Relaxed structures from a DFT study of the coincidence interface of RhAl(110) with O-terminated α-quartz SiO2(0001)

They can include metastable forms and reference structures, such as a clean host or a free molecule. Learned potentials proposed many of the starting structures, and made any amorphous part.

A slab (Al50O72Rh50Si30), relaxed in r2SCAN with the first 18 atoms held:
202
Lattice="0 8.4245 0 -14.8926 0 0 0 0 30.2454" pbc="T T F"
Si -10.457 2.583 23.079
Si -5.493 2.583 23.079
Si -0.529 2.583 23.079
Si -12.94 6.795 23.079
Si -7.975 6.795 23.079
Si -3.011 6.795 23.079
O -11.931 2.348 23.718
O -6.967 2.348 23.718
O -2.003 2.348 23.718
O -14.413 6.56 23.718
O -9.449 6.56 23.718
O -4.485 6.56 23.718
O -14.413 3.079 24.245
O -9.449 3.079 24.245
O -4.485 3.079 24.245
O -11.931 7.292 24.245
O -6.967 7.292 24.245
O -2.003 7.292 24.245
Al -13.226 1.07 4.705
Al -10.256 1.068 4.711
Al -7.279 1.071 4.713
Al -4.309 1.069 4.704
Al -1.325 1.069 4.705
Al -13.235 5.279 4.707
Al -10.25 5.282 4.712
Al -7.288 5.281 4.71
Al -4.303 5.282 4.708
Al -1.32 5.281 4.702
Rh -14.723 3.175 4.845
Rh -2.814 3.174 4.841
Rh -14.721 7.388 4.841
Rh -2.814 7.389 4.844
Rh -11.74 3.176 4.85
Rh -8.77 3.174 4.859
Rh -5.795 3.18 4.852
Rh -11.742 7.385 4.853
Rh -8.768 7.391 4.858
Rh -5.796 7.387 4.851
Al -13.227 3.174 6.837
Al -10.258 3.173 6.849
Al -7.283 3.173 6.848
Al -4.301 3.174 6.835
Al -1.326 3.172 6.829
Al -13.235 7.383 6.834
Al -7.282 7.388 6.847
Al -4.307 7.386 6.835
Al -1.317 7.385 6.83
Rh -14.722 1.07 6.899
Rh -11.743 1.067 6.91
Rh -8.768 1.068 6.925
Rh -5.791 1.074 6.909
Rh -2.815 1.065 6.905
Rh -14.724 5.277 6.903
Rh -11.744 5.282 6.914
Rh -8.769 5.284 6.918
Rh -5.795 5.28 6.914
Rh -2.81 5.283 6.898
Al -10.255 7.386 6.851
Rh -14.721 3.177 8.946
Rh -2.813 3.173 8.936
Rh -14.719 7.373 8.94
Rh -2.811 7.376 8.947
Al -13.239 1.059 8.99
Al -10.249 1.068 9.008
Al -7.28 1.06 9.006
Al -4.3 1.064 9.015
Al -1.322 1.061 8.974
Rh -11.743 3.165 8.964
Rh -8.771 3.182 8.968
Rh -5.793 3.159 8.967
Al -13.233 5.274 8.998
Al -10.27 5.27 9.006
Al -7.274 5.279 9.006
Al -4.302 5.272 8.976
Al -1.315 5.271 9.007
Rh -11.749 7.39 8.963
Rh -8.77 7.374 8.981
Rh -5.795 7.399 8.95
Rh -14.724 1.036 11.016
Al -1.303 3.168 11.02
Rh -2.826 5.231 11.046
Rh -5.787 5.3 11.04
Al -4.295 7.376 11.023
Al -1.332 7.375 11.015
Rh -5.795 1.028 11.107
Rh -11.744 1.079 11.067
Rh -8.778 1.074 11.064
Rh -2.795 1.091 11.056
Al -13.259 3.167 11.056
Al -10.243 3.167 11.136
Al -7.276 3.152 11.07
Al -4.317 3.161 11.058
Rh -14.704 5.295 11.103
Rh -11.744 5.256 11.059
Rh -8.771 5.254 11.082
Al -13.231 7.37 11.082
Al -10.279 7.371 11.072
Al -7.272 7.399 11.111
Rh -2.821 7.305 12.936
Rh -14.806 3 12.982
Rh -11.831 3.139 13.033
Rh -5.788 3.132 13.004
Rh -2.763 3.111 12.988
Rh -11.794 7.279 13.021
Rh -8.807 7.348 13.021
Rh -14.79 7.393 13.007
Rh -8.676 3.061 13.105
Al -7.291 5.4 13.13
Rh -5.678 7.257 13.06
Al -10.321 1.141 13.216
Al -4.226 1.125 13.234
Al -1.358 5.286 13.227
Al -13.22 1.021 13.26
Al -10.201 5.223 13.324
Al -13.543 5.3 13.739
Al -6.87 0.989 13.809
Al -1.396 0.986 13.801
Al -4.106 5.222 13.792
O -7.22 4.338 14.546
O -9.934 0.128 14.623
O -5.251 0.34 14.688
O -2.584 4.526 14.66
O -2.991 1.225 14.768
O -12.575 4.253 14.785
O -0.273 5.277 14.789
O -0.43 8.409 14.927
O -13.073 1.248 14.991
O -10.4 5.575 15.032
O -7.884 1.541 15.119
O -5.159 5.707 15.127
Si -4.021 0.444 15.837
Si -1.388 4.609 15.835
Si -6.269 4.735 15.833
Si -14.035 0.339 15.908
Si -8.911 0.506 15.856
Si -11.399 4.632 15.885
O -0.741 3.243 16.338
O -13.191 7.46 16.342
O -3.184 7.591 16.302
O -8.025 7.669 16.325
O -10.571 3.341 16.354
O -5.473 3.451 16.38
O -7.188 5.339 16.991
O -2.058 5.406 17.032
O -9.75 1.045 17.104
O -4.647 1.159 17.103
O -12.167 5.255 17.148
O -14.675 1.02 17.213
Si -7.799 6.707 17.625
Si -10.345 2.437 17.689
Si -0.417 2.409 17.735
Si -5.33 2.515 17.705
Si -12.808 6.635 17.704
Si -2.823 6.711 17.65
O -6.773 2.26 18.34
O -9.209 6.482 18.348
O -11.765 2.236 18.398
O -1.842 2.221 18.432
O -4.218 6.416 18.375
O -14.198 6.413 18.47
O -6.681 7.324 18.599
O -11.694 7.352 18.607
O -1.755 7.398 18.62
O -14.226 3.145 18.653
O -9.248 3.095 18.658
O -4.285 3.144 18.736
Si -7.845 2.846 19.44
Si -5.313 7.044 19.433
Si -10.304 7.07 19.416
Si -12.829 2.867 19.461
Si -2.886 2.86 19.515
Si -0.395 7.088 19.478
O -4.807 0.038 19.99
O -14.781 0.08 20.023
O -9.811 0.054 20.004
O -12.316 4.28 20.013
O -7.33 4.259 19.998
O -2.353 4.281 20.023
O -7.986 1.775 20.618
O -10.483 5.993 20.586
O -5.514 5.988 20.613
O -12.996 1.821 20.656
O -3.049 1.81 20.703
O -0.614 6.057 20.676
Si -13.903 0.637 21.286
Si -8.933 0.624 21.262
Si -3.98 0.617 21.285
Si -11.413 4.844 21.256
Si -6.455 4.833 21.259
Si -1.495 4.849 21.296
O -10.496 3.662 21.831
O -5.53 3.653 21.828
O -0.558 3.667 21.836
O -12.976 7.878 21.837
O -8.013 7.868 21.831
O -3.046 7.861 21.831
O -14.888 1.205 22.405
O -9.908 1.22 22.378
O -4.978 1.196 22.389
O -12.381 5.438 22.38
O -7.426 5.43 22.377
O -2.485 5.405 22.416

A slab (Al51O72Rh51Si30), relaxed in r2SCAN with the first 18 atoms held:
204
Lattice="0 8.4245 0 -14.8926 0 0 0 0 30.2454" pbc="T T F"
Si -10.457 2.583 23.079
Si -5.493 2.583 23.079
Si -0.529 2.583 23.079
Si -12.94 6.795 23.079
Si -7.975 6.795 23.079
Si -3.011 6.795 23.079
O -11.931 2.348 23.718
O -6.967 2.348 23.718
O -2.003 2.348 23.718
O -14.413 6.56 23.718
O -9.449 6.56 23.718
O -4.485 6.56 23.718
O -14.413 3.079 24.245
O -9.449 3.079 24.245
O -4.485 3.079 24.245
O -11.931 7.292 24.245
O -6.967 7.292 24.245
O -2.003 7.292 24.245
Al -13.254 0.848 4.424
Al -1.339 0.849 4.422
Al -10.278 0.851 4.431
Al -7.296 0.851 4.425
Al -4.321 0.85 4.426
Al -13.255 5.063 4.43
Al -10.274 5.063 4.432
Al -7.298 5.065 4.431
Al -4.318 5.065 4.429
Al -1.341 5.063 4.429
Rh -14.743 2.953 4.561
Rh -11.768 2.958 4.569
Rh -8.785 2.959 4.57
Rh -5.809 2.961 4.561
Rh -2.828 2.958 4.565
Rh -14.743 7.168 4.57
Rh -11.766 7.167 4.573
Rh -8.785 7.171 4.572
Rh -5.809 7.169 4.57
Rh -2.829 7.169 4.568
Rh -11.77 0.849 6.629
Rh -2.827 0.85 6.622
Rh -14.745 0.853 6.627
Rh -8.786 0.852 6.627
Rh -5.806 0.854 6.619
Al -13.259 2.956 6.56
Al -10.278 2.955 6.555
Al -7.292 2.959 6.56
Al -4.323 2.957 6.551
Al -1.336 2.957 6.551
Rh -14.746 5.058 6.623
Rh -11.765 5.062 6.633
Rh -8.785 5.065 6.629
Rh -5.804 5.062 6.63
Rh -2.831 5.065 6.63
Al -13.257 7.166 6.562
Al -10.274 7.169 6.566
Al -7.294 7.169 6.564
Al -4.317 7.17 6.563
Al -1.342 7.166 6.562
Al -13.268 0.841 8.715
Al -10.284 0.847 8.699
Al -7.296 0.847 8.707
Al -4.296 0.844 8.711
Al -1.348 0.839 8.71
Rh -5.802 2.946 8.674
Rh -14.752 2.965 8.68
Rh -11.767 2.958 8.678
Rh -8.79 2.965 8.668
Rh -2.828 2.96 8.654
Al -13.258 5.063 8.715
Al -10.275 5.061 8.72
Al -7.282 5.067 8.723
Al -4.318 5.067 8.731
Al -1.351 5.068 8.731
Rh -14.747 7.157 8.663
Rh -11.769 7.158 8.689
Rh -8.783 7.165 8.681
Rh -5.801 7.179 8.669
Rh -2.827 7.164 8.694
Rh -14.756 0.829 10.745
Rh -11.771 0.841 10.767
Rh -8.827 0.85 10.752
Rh -5.788 0.832 10.771
Rh -2.824 0.864 10.799
Al -13.242 2.944 10.756
Al -7.317 2.931 10.762
Al -1.392 2.944 10.752
Al -10.289 2.958 10.786
Al -4.26 2.958 10.755
Rh -11.766 5.043 10.831
Rh -14.74 5.076 10.773
Rh -8.785 5.076 10.777
Rh -5.805 5.063 10.759
Rh -2.816 5.051 10.824
Al -4.29 7.149 10.82
Al -13.263 7.168 10.796
Al -10.288 7.159 10.792
Al -7.279 7.194 10.816
Al -1.348 7.169 10.818
Rh -14.779 2.913 12.683
Rh -8.812 2.969 12.714
Rh -5.716 3.066 12.665
Rh -8.788 7.101 12.732
Rh -11.793 7.213 12.749
Rh -11.795 2.828 12.773
Rh -2.816 2.892 12.798
Rh -5.766 7.015 12.775
Rh -14.725 7.081 12.769
Rh -2.808 7.161 12.801
Al -13.383 0.839 13.026
Al -4.429 0.82 13.009
Rh -7.241 0.861 12.959
Al -13.235 5.01 13.035
Al -10.233 0.864 13.059
Al -7.337 5.048 13.075
Al -1.267 5.029 13.064
Al -10.257 5.051 13.05
Al -1.328 0.972 13.75
Al -4.226 4.983 13.833
O -14.656 0.142 14.484
O -9.694 8.42 14.504
O -7.421 4.352 14.723
O -10.591 5.529 14.716
O -3.017 3.984 14.831
O -12.856 4.433 14.839
O -0.919 5.427 14.798
O -4.759 0.733 14.85
Al -6.048 2.036 14.898
Al -14.137 3.196 14.977
O -2.258 1.183 15.247
O -7.586 1.326 15.228
O -5.179 5.594 15.219
O -13.191 1.871 15.617
Si -8.777 0.373 15.796
Si -1.8 4.515 15.789
Si -11.474 4.712 15.778
Si -6.365 4.742 15.884
Si -13.947 0.497 15.974
Si -3.544 0.56 15.979
O -5.677 3.206 16.29
O -10.642 3.423 16.265
O -0.606 3.37 16.273
O -8.054 7.49 16.385
O -3.153 7.485 16.381
O -12.987 7.728 16.402
O -9.71 1.082 16.898
O -0.15 0.877 17.104
O -2.37 5.146 17.135
O -12.082 5.412 17.08
O -4.323 1.243 17.236
O -7.087 5.256 17.207
Si -10.28 2.46 17.544
Si -0.457 2.363 17.691
Si -7.811 6.626 17.74
Si -2.916 6.574 17.716
Si -12.75 6.747 17.697
Si -5.236 2.462 17.787
O -11.631 2.227 18.377
O -6.659 2.159 18.423
O -1.889 2.399 18.356
O -9.243 6.389 18.413
O -4.328 6.413 18.435
O -14.186 6.472 18.354
O -14.133 2.974 18.515
O -9.115 3.078 18.471
O -4.3 3.342 18.721
O -1.791 7.213 18.66
O -11.693 7.384 18.705
O -6.769 7.351 18.717
Si -12.754 2.8 19.408
Si -7.809 2.829 19.411
Si -0.375 7.045 19.446
Si -2.907 2.973 19.509
Si -10.302 7.042 19.48
Si -5.374 7.065 19.507
O -9.767 0.025 20.016
O -14.806 0.061 19.985
O -4.834 0.062 20.014
O -12.338 4.239 19.984
O -7.313 4.249 19.974
O -2.345 4.355 20.053
O -12.968 1.752 20.587
O -8.03 1.807 20.611
O -3.074 1.836 20.611
O -10.517 5.974 20.642
O -5.548 6.016 20.693
O -0.478 6.008 20.656
Si -13.913 0.613 21.255
Si -8.922 0.626 21.279
Si -3.962 0.637 21.277
Si -11.463 4.812 21.26
Si -6.482 4.824 21.274
Si -1.431 4.873 21.311
O -10.53 3.632 21.81
O -5.544 3.648 21.823
O -0.541 3.653 21.825
O -12.992 7.858 21.817
O -7.98 7.885 21.843
O -3.031 7.879 21.825
O -14.883 1.218 22.365
O -9.907 1.212 22.388
O -4.941 1.214 22.39
O -12.429 5.413 22.376
O -7.482 5.408 22.371
O -2.424 5.436 22.416

A slab (Al51O72Rh51Si30), relaxed in r2SCAN with the first 18 atoms held:
204
Lattice="0 8.4245 0 -14.8926 0 0 0 0 30.2454" pbc="T T F"
Si -10.457 2.583 23.079
Si -5.493 2.583 23.079
Si -0.529 2.583 23.079
Si -12.94 6.795 23.079
Si -7.975 6.795 23.079
Si -3.011 6.795 23.079
O -11.931 2.348 23.718
O -6.967 2.348 23.718
O -2.003 2.348 23.718
O -14.413 6.56 23.718
O -9.449 6.56 23.718
O -4.485 6.56 23.718
O -14.413 3.079 24.245
O -9.449 3.079 24.245
O -4.485 3.079 24.245
O -11.931 7.292 24.245
O -6.967 7.292 24.245
O -2.003 7.292 24.245
Al -12.984 0.93 4.459
Al -9.996 0.931 4.466
Al -7.017 0.93 4.47
Al -4.056 0.93 4.473
Al -1.089 0.929 4.466
Al -12.99 5.141 4.452
Al -9.993 5.144 4.457
Al -7.021 5.144 4.461
Al -4.053 5.142 4.465
Al -1.085 5.142 4.454
Rh -14.482 3.032 4.584
Rh -11.492 3.037 4.589
Rh -8.507 3.036 4.602
Rh -5.54 3.037 4.611
Rh -2.568 3.037 4.609
Rh -14.482 7.25 4.591
Rh -11.493 7.25 4.591
Rh -5.537 7.25 4.616
Rh -2.568 7.249 4.608
Rh -8.507 7.254 4.604
Rh -11.493 0.93 6.648
Al -12.99 3.035 6.576
Al -9.999 3.035 6.582
Al -7.021 3.036 6.604
Al -4.059 3.032 6.6
Al -1.076 3.034 6.587
Rh -14.484 5.137 6.637
Rh -11.493 5.142 6.639
Al -12.988 7.248 6.576
Al -7.024 7.249 6.606
Al -1.08 7.248 6.591
Al -9.999 7.251 6.589
Al -4.049 7.25 6.61
Rh -14.48 0.933 6.65
Rh -8.51 0.931 6.67
Rh -5.537 0.931 6.684
Rh -2.569 0.928 6.676
Rh -8.509 5.145 6.655
Rh -5.535 5.142 6.677
Rh -2.567 5.145 6.669
Al -12.997 0.923 8.731
Rh -14.485 3.044 8.696
Rh -11.49 3.03 8.682
Rh -8.51 3.047 8.706
Rh -5.537 3.017 8.741
Rh -2.579 3.023 8.699
Al -12.998 5.145 8.704
Al -10.003 5.143 8.726
Al -1.081 5.146 8.75
Rh -14.485 7.238 8.677
Rh -8.509 7.239 8.714
Rh -11.498 7.251 8.687
Rh -5.528 7.26 8.724
Rh -2.562 7.258 8.739
Al -9.994 0.928 8.754
Al -7.025 0.926 8.777
Al -4.051 0.924 8.816
Al -1.078 0.921 8.751
Al -7.009 5.139 8.757
Al -4.05 5.137 8.769
Al -1.14 3.041 10.749
Rh -14.486 0.916 10.764
Rh -11.505 0.924 10.781
Rh -8.518 0.923 10.806
Al -12.967 3.024 10.757
Al -7.013 3.016 10.846
Al -9.987 3.061 10.807
Rh -11.523 5.14 10.753
Rh -8.515 5.143 10.816
Rh -5.545 5.146 10.812
Rh -2.55 5.124 10.8
Rh -14.46 5.158 10.794
Al -10.021 7.23 10.817
Al -6.981 7.24 10.83
Al -1.069 7.247 10.844
Al -13.004 7.258 10.782
Rh -5.538 0.892 10.916
Rh -2.54 0.94 10.915
Al -4.051 3.039 10.853
Al -4.036 7.231 10.853
Rh -11.474 2.92 12.731
Rh -14.542 2.958 12.662
Rh -11.576 7.29 12.74
Rh -8.515 2.901 12.784
Rh -5.51 3.084 12.816
Rh -2.546 3.099 12.82
Rh -2.585 7.026 12.797
Rh -5.468 7.061 12.834
Rh -14.451 7.226 12.789
Rh -8.428 7.333 12.757
Rh -10.079 5.142 12.991
Al -7.146 5.102 13.022
Al -10.053 0.898 13.075
Al -3.998 0.97 13.054
Al -12.872 5.064 13.091
Al -0.901 5.133 13.139
Al -13.005 1.011 13.195
Al -1.183 0.89 13.487
Al -6.758 0.918 13.663
Al -3.99 5.044 13.927
O -5.088 0.231 14.476
O -2.786 0.951 14.564
O -9.794 0.055 14.661
O -0.218 8.306 14.678
Al -14.02 3.147 14.946
O -2.842 3.989 14.915
O -12.64 4.316 14.926
O -7.492 4.881 14.876
O -0.619 5.332 14.909
Al -8.755 6.201 14.921
O -7.526 1.252 15.235
O -13.218 1.508 15.185
O -5.054 5.632 15.237
O -10.331 5.572 15.28
Si -3.886 0.324 15.663
Si -1.615 4.502 15.847
Si -14.073 0.265 15.873
Si -8.763 0.464 15.851
Si -11.398 4.607 15.997
Si -6.223 4.799 15.96
O -5.649 3.337 16.266
O -0.477 3.267 16.289
O -8.202 7.33 16.296
O -13.068 7.532 16.34
O -3.123 7.472 16.265
O -10.631 3.255 16.391
O -4.53 1.14 16.881
O -0.004 0.861 17.125
O -9.544 1.023 17.121
O -2.21 5.197 17.156
O -12.146 5.252 17.253
O -6.981 5.325 17.288
Si -5.292 2.417 17.568
Si -0.365 2.312 17.731
Si -10.221 2.385 17.716
Si -2.869 6.615 17.65
Si -12.779 6.674 17.718
Si -7.769 6.627 17.819
O -6.669 2.138 18.343
O -4.301 6.453 18.348
O -1.808 2.345 18.355
O -14.194 6.472 18.426
O -11.583 2.129 18.509
O -14.056 2.953 18.543
O -9.197 6.41 18.471
O -9.099 3.119 18.583
O -4.252 3.117 18.571
O -1.789 7.314 18.604
O -11.662 7.387 18.618
O -6.722 7.487 18.648
Si -7.725 2.806 19.415
Si -12.718 2.775 19.486
Si -2.904 2.899 19.453
Si -10.318 7.076 19.49
Si -5.325 7.107 19.45
Si -0.418 7.073 19.462
O -14.828 0.078 20.011
O -9.779 0.061 20.011
O -4.773 0.083 19.972
O -12.308 4.227 20.014
O -7.234 4.228 19.967
O -2.416 4.311 20.015
O -7.953 1.771 20.605
O -3.02 1.816 20.615
O -10.547 6.012 20.645
O -5.546 6.042 20.611
O -0.59 6.009 20.635
O -12.98 1.759 20.674
Si -13.932 0.602 21.291
Si -8.901 0.636 21.276
Si -3.938 0.644 21.271
Si -11.447 4.822 21.286
Si -6.435 4.843 21.266
Si -1.508 4.837 21.283
O -0.583 3.637 21.801
O -10.498 3.654 21.822
O -5.499 3.682 21.842
O -13 7.834 21.801
O -7.99 7.871 21.828
O -3.028 7.874 21.824
O -7.451 5.428 22.345
O -9.892 1.229 22.369
O -4.946 1.225 22.356
O -0.005 1.196 22.404
O -12.427 5.405 22.394
O -2.477 5.416 22.401

A periodic cell (Al61O72Rh61Si30), relaxed in r2SCAN with the first 38 atoms held:
224
Lattice="0 8.4245 0 -14.8926 0 0 0.5693 0.2004 23.4122" pbc="T T T"
Al -0.916 7.452 0.269
Al -13.067 3.216 0.489
Al -10.42 7.487 0.56
Al -4.183 3.32 0.904
Al -1.251 3.394 0.935
Al -7.311 3.424 0.975
Al -7.233 7.575 1.022
Al -10.177 3.389 1.099
Al -4.299 7.672 1.094
Rh -2.67 1.131 1.198
Al -13.15 7.569 1.196
Rh -14.691 1.071 1.29
Rh -8.863 1.083 1.265
Rh -11.722 1.167 1.293
Rh -5.827 1.232 1.259
Rh -11.787 5.258 1.291
Rh -14.634 5.406 1.272
Rh -8.807 5.443 1.266
Rh -5.749 5.397 1.297
Rh -2.781 5.424 1.271
Si -5.124 2.963 21.829
Si -7.64 7.001 21.777
Si -2.621 7.113 21.8
Si -10.2 2.522 21.86
Si -0.187 2.791 21.861
Si -12.622 6.788 21.894
O -1.436 8.026 22.383
O -3.936 3.695 22.609
O -11.61 2.439 22.663
O -14.025 6.661 22.694
O -8.972 6.839 22.693
O -6.437 7.47 22.727
O -1.427 2.673 22.904
O -6.325 2.756 22.905
O -9.072 2.813 22.995
O -14.062 3.467 22.995
O -3.624 6.865 23.052
O -11.574 7.215 23.113
Al -10.228 1.248 3.246
Al -1.287 1.238 3.215
Al -13.205 1.259 3.242
Al -7.279 1.259 3.206
Al -4.256 1.268 3.152
Rh -2.77 3.34 3.186
Rh -14.692 3.364 3.206
Rh -8.72 3.375 3.234
Rh -5.76 3.371 3.232
Al -10.233 5.476 3.24
Al -7.255 5.483 3.201
Al -4.263 5.467 3.224
Al -1.296 5.47 3.188
Rh -5.758 7.597 3.235
Rh -2.791 7.595 3.241
Rh -11.709 3.345 3.262
Al -13.2 5.448 3.266
Rh -14.704 7.54 3.265
Rh -11.684 7.565 3.26
Rh -8.733 7.58 3.261
Rh -14.69 1.252 5.331
Rh -5.758 1.268 5.328
Rh -2.783 1.273 5.324
Al -13.202 3.358 5.292
Al -10.226 3.369 5.298
Al -7.234 3.374 5.299
Al -4.269 3.363 5.268
Al -1.283 3.361 5.256
Rh -14.696 5.467 5.348
Rh -5.758 5.488 5.34
Rh -2.779 5.461 5.317
Al -13.199 7.572 5.285
Al -10.205 7.579 5.325
Al -7.256 7.586 5.293
Al -4.26 7.586 5.281
Al -1.3 7.569 5.296
Rh -11.708 1.261 5.363
Rh -8.733 1.282 5.355
Rh -11.708 5.476 5.359
Rh -8.728 5.476 5.353
Al -4.28 1.263 7.437
Al -1.289 1.253 7.426
Rh -14.689 3.366 7.385
Rh -11.707 3.377 7.415
Rh -8.734 3.384 7.419
Rh -5.758 3.38 7.412
Rh -2.782 3.365 7.373
Al -4.266 5.476 7.441
Al -1.296 5.472 7.443
Rh -14.683 7.577 7.395
Rh -11.713 7.585 7.416
Rh -8.723 7.594 7.426
Rh -5.766 7.588 7.406
Rh -2.785 7.576 7.383
Al -13.194 1.258 7.451
Al -10.214 1.269 7.475
Al -7.239 1.268 7.463
Al -13.199 5.475 7.46
Al -10.217 5.479 7.467
Al -7.243 5.486 7.468
Rh -2.775 1.228 9.458
Rh 0.22 1.245 9.495
Rh -11.705 1.277 9.513
Rh -8.726 1.266 9.531
Rh -5.754 1.259 9.529
Al -1.289 3.342 9.451
Al -13.211 3.371 9.502
Al -7.257 3.375 9.513
Al -4.272 3.365 9.502
Rh -11.71 5.467 9.531
Rh -8.725 5.503 9.522
Rh -5.756 5.492 9.545
Rh -2.788 5.474 9.467
Rh 0.205 5.481 9.498
Al -13.211 7.576 9.547
Al -10.239 7.59 9.517
Al -4.322 7.575 9.508
Al -1.24 7.587 9.502
Al -10.218 3.377 9.558
Al -7.221 7.604 9.595
Rh -2.797 3.426 11.436
Rh 0.122 3.401 11.415
Rh -2.748 7.476 11.424
Rh -11.771 3.277 11.477
Rh -8.712 3.34 11.471
Rh -5.742 3.301 11.485
Rh -11.743 7.549 11.467
Rh -8.785 7.535 11.479
Rh 0.179 7.441 11.566
Rh -5.698 7.599 11.623
Rh -1.355 1.248 11.745
Al -7.257 5.569 11.729
Al -13.305 1.232 11.788
Al -4.091 1.224 11.762
Al -10.253 1.315 11.764
Al -13.207 5.444 11.834
Al -10.189 5.458 11.834
Al -1.326 5.397 11.895
Al -4.255 5.509 11.943
Al -7.184 1.258 11.98
O -9.838 0.315 13.193
O -12.636 4.485 13.252
O -7.084 4.649 13.256
O -13.395 1.483 13.514
O -4.088 1.414 13.613
O -10.37 5.664 13.574
Al -1.77 7.461 13.636
O -7.573 1.449 13.704
Al -4.003 3.246 13.721
O -4.586 5.084 13.752
O -1.435 5.641 13.769
O -5.47 7.601 13.872
O -0.205 7.993 14.106
Si -8.757 0.592 14.393
Si -11.48 4.815 14.371
Si -6.06 4.813 14.478
Si -4.508 0.177 14.598
O -2.553 3.365 14.63
Si -13.958 0.56 14.688
O -10.751 3.504 14.987
Si -1.633 4.596 15.018
O -8.157 7.64 14.996
O -5.45 3.33 15.057
O -2.998 7.816 15.057
O -12.742 8.109 15.316
O -9.537 1.297 15.626
O -0.234 4.013 15.566
O -12.214 5.548 15.611
O -6.778 5.514 15.733
O 0.255 1.406 15.886
O -4.933 0.936 15.972
Si -10.29 2.585 16.224
O -2.325 5.505 16.173
Si -7.715 6.762 16.259
Si -12.644 6.893 16.37
Si -5.356 2.417 16.456
Si -2.785 6.989 16.542
Si -0.176 2.766 16.607
O -11.61 2.209 17.084
O -6.805 2.413 17.102
O -9.063 6.333 17.055
O -14.088 6.726 17.086
O -4.217 6.963 17.218
O -1.631 2.566 17.277
O -9.26 3.301 17.261
O -6.785 7.543 17.329
O -4.233 3.066 17.41
O -1.64 7.683 17.429
O -11.548 7.199 17.508
O -14.01 3.137 17.753
Si -7.918 3.017 18.109
Si -10.09 6.968 18.142
Si -0.263 7.219 18.184
Si -5.45 7.344 18.206
Si -12.525 2.811 18.267
Si -2.849 2.924 18.26
O -7.4 4.41 18.72
O -9.6 8.414 18.659
O -5.15 0.319 18.947
O -11.935 4.19 18.853
O -2.545 4.303 19.047
O 0.276 8.493 19.019
O -0.539 5.99 19.186
O -2.984 1.735 19.336
O -8.109 1.983 19.329
O -5.562 6.144 19.269
O -10.188 6.01 19.447
O -12.596 1.725 19.458
Si -8.857 0.682 19.909
Si -6.463 4.969 19.911
Si -1.426 4.938 20.029
Si -13.616 0.682 20.13
Si -4.046 0.754 20.054
Si -11.107 4.844 20.068
O -5.542 3.786 20.493
O -3.3 7.838 20.529
O -0.46 3.774 20.616
O -7.824 8.07 20.569
O -10.195 3.737 20.789
O -12.716 7.943 20.787
O -9.9 1.146 21.065
O -7.357 5.555 21.109
O -12.138 5.431 21.185
O 0.43 1.424 21.291
O -4.715 1.479 21.313
O -2.107 5.675 21.276
